Relaxed crystal structures

LiCaUF8 (I-4), relaxed in r2SCAN:
{"group": "I-4", "cell": {"a": 5.244, "c": 10.841}, "sites": [["Li", "2a", 0, 0, 0], ["Ca", "2c", 0, 0.5, 0.25], ["U", "2b", 0, 0, 0.5], ["F", "8g", 0.1655, 0.2029, 0.6555], ["F", "8g", 0.1747, 0.7222, 0.0738]]}

Cs2CaMgF6 (Fm-3m), relaxed in r2SCAN:
{"group": "Fm-3m", "cell": {"a": 8.675}, "sites": [["Cs", "8c", 0.25, 0.25, 0.25], ["Ca", "4a", 0, 0, 0], ["Mg", "4b", 0.5, 0.5, 0.5], ["F", "24e", 0.2645, 0, 0]]}

CaPb2F6 (P-3), relaxed in r2SCAN:
{"group": "P-3", "cell": {"a": 6.246, "c": 3.983}, "sites": [["Ca", "1a", 0, 0, 0], ["Pb", "2d", "1/3", "2/3", 0.2843], ["F", "6g", 0.3637, 0.2766, 0.2475]]}

LiCaAlF6 (P6322), relaxed in r2SCAN:
{"group": "P6_322", "cell": {"a": 4.942, "c": 9.867}, "sites": [["Ca", "2a", 0, 0, 0], ["Li", "2c", "1/3", "2/3", 0.25], ["Al", "2d", "2/3", "1/3", 0.25], ["F", "12i", 0.3729, 0.0273, 0.1453]]}

CaMg2F6 (P63/mcm), relaxed in r2SCAN:
{"group": "P6_3/mcm", "cell": {"a": 5.115, "c": 10.005}, "sites": [["Ca", "2a", 0, 0, 0.25], ["Mg", "4d", "1/3", "2/3", 0], ["F", "12k", 0.3529, 0, 0.1077]]}

CsCaAlF6 (F-43m), relaxed in r2SCAN:
{"group": "F-43m", "cell": {"a": 8.302}, "sites": [["Cs", "4c", 0.25, 0.25, 0.25], ["Ca", "4a", 0, 0, 0], ["Al", "4b", 0.5, 0.5, 0.5], ["F", "24f", 0.2789, 0, 0]]}

CsCaCrF6 (F-43m), relaxed in r2SCAN:
{"group": "F-43m", "cell": {"a": 8.444}, "sites": [["Cs", "4c", 0.25, 0.25, 0.25], ["Ca", "4a", 0, 0, 0], ["Cr", "4b", 0.5, 0.5, 0.5], ["F", "24f", 0.2714, 0, 0]]}

CaZrF6 (Cmme), relaxed in r2SCAN:
{"group": "Cmme", "cell": {"a": 7.503, "b": 10.551, "c": 5.172}, "sites": [["Zr", "4a", 0.25, 0, 0], ["Ca", "4g", 0, 0.25, 0.4693], ["F", "8m", 0, 0.0845, 0.1594], ["F", "16o", 0.1818, 0.1289, 0.7291]]}

CaHgZrF6 (F-43m), relaxed in r2SCAN:
{"group": "F-43m", "cell": {"a": 8.693}, "sites": [["Hg", "4c", 0.25, 0.25, 0.25], ["Ca", "4a", 0, 0, 0], ["Zr", "4b", 0.5, 0.5, 0.5], ["F", "24f", 0.2666, 0, 0]]}

Li2CaMgF6 (R-3), relaxed in r2SCAN:
{"group": "R-3", "cell": {"a": 5.076, "c": 15.761}, "sites": [["Ca", "3a", 0, 0, 0], ["Mg", "3b", 0, 0, 0.5], ["Li", "6c", 0, 0, 0.1905], ["F", "18f", 0.3185, 0.3316, 0.0983]]}

CaThF6 (Cmme), relaxed in r2SCAN:
{"group": "Cmme", "cell": {"a": 8.131, "b": 11.093, "c": 5.393}, "sites": [["Th", "4a", 0.25, 0, 0], ["Ca", "4g", 0, 0.25, 0.4828], ["F", "8m", 0, 0.0952, 0.17], ["F", "16o", 0.1711, 0.1324, 0.712]]}

CsCaAlF6 (F-43m), relaxed in HSE06:
{"group": "F-43m", "cell": {"a": 8.331}, "sites": [["Cs", "4c", 0.25, 0.25, 0.25], ["Ca", "4a", 0, 0, 0], ["Al", "4b", 0.5, 0.5, 0.5], ["F", "24f", 0.2796, 0, 0]]}

CaZn2F6 (P63/mcm), relaxed in r2SCAN:
{"group": "P6_3/mcm", "cell": {"a": 5.181, "c": 10.147}, "sites": [["Ca", "2a", 0, 0, 0.25], ["Zn", "4d", "1/3", "2/3", 0], ["F", "12k", 0.3479, 0, 0.1099]]}
